Relaxed surfaces of Y2Mo4O15 (P21/c)

Miller indices refer to the conventional cell with roughly a = 6.8 Å, b = 9.6 Å, c = 10.5 Å, beta = 105.6°. A slab's termination, or an adsorbate's site, needn't be the most stable one. Unless it was free, the lattice is the bulk crystal's, which may come from another functional.

A (100) slab with H added as an adsorbate (1 H, 16 Mo, 60 O and 8 Y atoms, net moment 0.8 μB), relaxed in RPBE with the first 63 atoms held:
85
Lattice="9.7541 0 0 0 10.8241 0 0 0 29.5582" pbc="T T F"
O 1.062 5.255 4.132
Mo 1.512 5.177 5.775
O 3.224 5.17 5.864
O 0.447 0.65 6.361
O 0.851 3.539 6.587
O 0.859 6.636 6.688
O 3.028 1.562 7.186
Mo 1.239 1.838 7.291
O 6.379 0.353 8.492
O 6.271 3.569 8.509
O 8.197 5.764 8.51
O 8.337 9.015 8.509
Y 4.68 1.894 8.62
Y 0.14 7.316 8.569
O 0.652 1.7 8.966
O 3.322 3.612 9.182
O 1.646 8.932 9.169
Mo 7.362 4.561 9.507
Mo 7.257 10.007 9.505
O 3.644 0.143 9.588
O 1.233 5.555 9.588
O 8.521 3.51 10.341
O 6.11 8.922 10.341
Mo 2.368 4.469 10.404
Mo 2.509 9.881 10.404
O 8.16 0.074 10.77
O 6.471 5.486 10.77
O 5.202 2.153 10.989
O 9.429 7.565 10.989
O 1.389 0.042 11.376
Y 9.536 1.762 11.402
O 1.495 3.287 11.419
O 3.488 5.454 11.376
Y 5.096 7.174 11.402
O 3.382 8.699 11.419
Mo 5.695 2.168 12.667
O 7.444 2.228 12.671
O 7.187 7.64 12.671
Mo 8.936 7.58 12.667
O 5.122 0.674 13.416
O 9.509 6.086 13.416
O 4.877 3.652 13.529
O 0 9.064 13.529
O 0.245 1.218 13.642
O 4.632 6.631 13.642
O 2.31 5.077 14.387
Mo 4.059 5.137 14.392
Mo 0.818 10.549 14.392
O 2.567 10.489 14.387
O 8.259 4.018 15.64
O 6.373 9.43 15.64
Y 4.659 0.131 15.656
O 6.266 1.851 15.682
Y 0.219 5.543 15.656
O 8.365 7.263 15.682
O 4.552 5.152 16.069
O 0.325 10.564 16.069
O 3.283 1.819 16.288
O 1.594 7.231 16.288
Mo 7.386 2.835 16.654
O 1.233 3.795 16.717
Mo 7.245 8.248 16.654
O 3.644 9.207 16.717
O 8.564 1.768 17.416
Mo 2.381 2.711 17.549
O 6.171 7.12 17.505
Mo 2.488 8.154 17.548
O 6.54 3.774 17.92
O 8.208 9.098 17.873
O 5.541 0.205 18.091
Y 9.572 0.004 18.387
Y 5.016 5.379 18.422
O 3.463 3.707 18.546
O 3.334 6.952 18.543
O 1.511 1.543 18.573
O 1.397 9.137 18.559
Mo 6.138 0.066 19.768
O 7.938 0.327 19.844
O 5.633 6.076 20.407
O 5.751 9.182 20.465
O 5.361 1.246 20.727
Mo 5.725 7.547 21.462
O 7.484 7.698 22.219
O 4.531 7.624 22.673
H 7.658 7.229 23.054

A (100) slab with H added as an adsorbate (1 H, 16 Mo, 60 O and 8 Y atoms, net moment 0.9 μB), relaxed in RPBE with the first 63 atoms held:
85
Lattice="9.7541 0 0 0 10.8241 0 0 0 29.5582" pbc="T T F"
O 1.062 5.255 4.132
Mo 1.512 5.177 5.775
O 3.224 5.17 5.864
O 0.447 0.65 6.361
O 0.851 3.539 6.587
O 0.859 6.636 6.688
O 3.028 1.562 7.186
Mo 1.239 1.838 7.291
O 6.379 0.353 8.492
O 6.271 3.569 8.509
O 8.197 5.764 8.51
O 8.337 9.015 8.509
Y 4.68 1.894 8.62
Y 0.14 7.316 8.569
O 0.652 1.7 8.966
O 3.322 3.612 9.182
O 1.646 8.932 9.169
Mo 7.362 4.561 9.507
Mo 7.257 10.007 9.505
O 3.644 0.143 9.588
O 1.233 5.555 9.588
O 8.521 3.51 10.341
O 6.11 8.922 10.341
Mo 2.368 4.469 10.404
Mo 2.509 9.881 10.404
O 8.16 0.074 10.77
O 6.471 5.486 10.77
O 5.202 2.153 10.989
O 9.429 7.565 10.989
O 1.389 0.042 11.376
Y 9.536 1.762 11.402
O 1.495 3.287 11.419
O 3.488 5.454 11.376
Y 5.096 7.174 11.402
O 3.382 8.699 11.419
Mo 5.695 2.168 12.667
O 7.444 2.228 12.671
O 7.187 7.64 12.671
Mo 8.936 7.58 12.667
O 5.122 0.674 13.416
O 9.509 6.086 13.416
O 4.877 3.652 13.529
O 0 9.064 13.529
O 0.245 1.218 13.642
O 4.632 6.631 13.642
O 2.31 5.077 14.387
Mo 4.059 5.137 14.392
Mo 0.818 10.549 14.392
O 2.567 10.489 14.387
O 8.259 4.018 15.64
O 6.373 9.43 15.64
Y 4.659 0.131 15.656
O 6.266 1.851 15.682
Y 0.219 5.543 15.656
O 8.365 7.263 15.682
O 4.552 5.152 16.069
O 0.325 10.564 16.069
O 3.283 1.819 16.288
O 1.594 7.231 16.288
Mo 7.386 2.835 16.654
O 1.233 3.795 16.717
Mo 7.245 8.248 16.654
O 3.644 9.207 16.717
O 8.561 1.767 17.42
Mo 2.382 2.712 17.55
O 6.172 7.119 17.504
Mo 2.486 8.156 17.548
O 6.541 3.775 17.918
O 8.213 9.096 17.871
O 5.555 0.196 18.08
Y 9.57 0.006 18.393
Y 5.023 5.383 18.446
O 3.465 3.709 18.544
O 3.334 6.956 18.542
O 1.511 1.544 18.573
O 1.394 9.139 18.559
Mo 6.134 0.072 19.766
O 7.944 0.297 19.86
O 5.595 6.107 20.415
O 5.719 9.211 20.492
O 5.362 1.279 20.692
Mo 5.404 7.586 21.464
O 3.93 7.695 22.305
O 6.852 7.704 22.709
H 7.458 8.468 22.693

A (100) slab (16 Mo, 60 O and 8 Y atoms), relaxed in RPBE with the first 63 atoms held:
84
Lattice="9.7541 0 0 0 10.8241 0 0 0 29.5582" pbc="T T F"
O 1.062 5.255 4.132
Mo 1.512 5.177 5.775
O 3.224 5.17 5.864
O 0.447 0.65 6.361
O 0.851 3.539 6.587
O 0.859 6.636 6.688
O 3.028 1.562 7.186
Mo 1.239 1.838 7.291
O 6.379 0.353 8.492
O 6.271 3.569 8.509
O 8.197 5.764 8.51
O 8.337 9.015 8.509
Y 4.68 1.894 8.62
Y 0.14 7.316 8.569
O 0.652 1.7 8.966
O 3.322 3.612 9.182
O 1.646 8.932 9.169
Mo 7.362 4.561 9.507
Mo 7.257 10.007 9.505
O 3.644 0.143 9.588
O 1.233 5.555 9.588
O 8.521 3.51 10.341
O 6.11 8.922 10.341
Mo 2.368 4.469 10.404
Mo 2.509 9.881 10.404
O 8.16 0.074 10.77
O 6.471 5.486 10.77
O 5.202 2.153 10.989
O 9.429 7.565 10.989
O 1.389 0.042 11.376
Y 9.536 1.762 11.402
O 1.495 3.287 11.419
O 3.488 5.454 11.376
Y 5.096 7.174 11.402
O 3.382 8.699 11.419
Mo 5.695 2.168 12.667
O 7.444 2.228 12.671
O 7.187 7.64 12.671
Mo 8.936 7.58 12.667
O 5.122 0.674 13.416
O 9.509 6.086 13.416
O 4.877 3.652 13.529
O 0 9.064 13.529
O 0.245 1.218 13.642
O 4.632 6.631 13.642
O 2.31 5.077 14.387
Mo 4.059 5.137 14.392
Mo 0.818 10.549 14.392
O 2.567 10.489 14.387
O 8.259 4.018 15.64
O 6.373 9.43 15.64
Y 4.659 0.131 15.656
O 6.266 1.851 15.682
Y 0.219 5.543 15.656
O 8.365 7.263 15.682
O 4.552 5.152 16.069
O 0.325 10.564 16.069
O 3.283 1.819 16.288
O 1.594 7.231 16.288
Mo 7.386 2.835 16.654
O 1.233 3.795 16.717
Mo 7.245 8.248 16.654
O 3.644 9.207 16.717
O 8.56 1.76 17.415
O 6.17 7.124 17.502
Mo 2.382 2.712 17.553
Mo 2.488 8.154 17.551
O 6.533 3.769 17.91
O 8.201 9.118 17.864
O 5.53 0.193 18.079
Y 9.566 0.006 18.424
O 3.463 3.703 18.548
Y 5.028 5.391 18.499
O 3.332 6.953 18.542
O 1.396 9.146 18.55
O 1.507 1.542 18.57
Mo 6.121 0.06 19.754
O 7.908 0.353 19.848
O 5.722 6.08 20.388
O 5.747 9.181 20.456
O 5.324 1.243 20.685
O 8.104 7.533 21.189
Mo 6.391 7.542 21.283
O 5.947 7.485 22.928
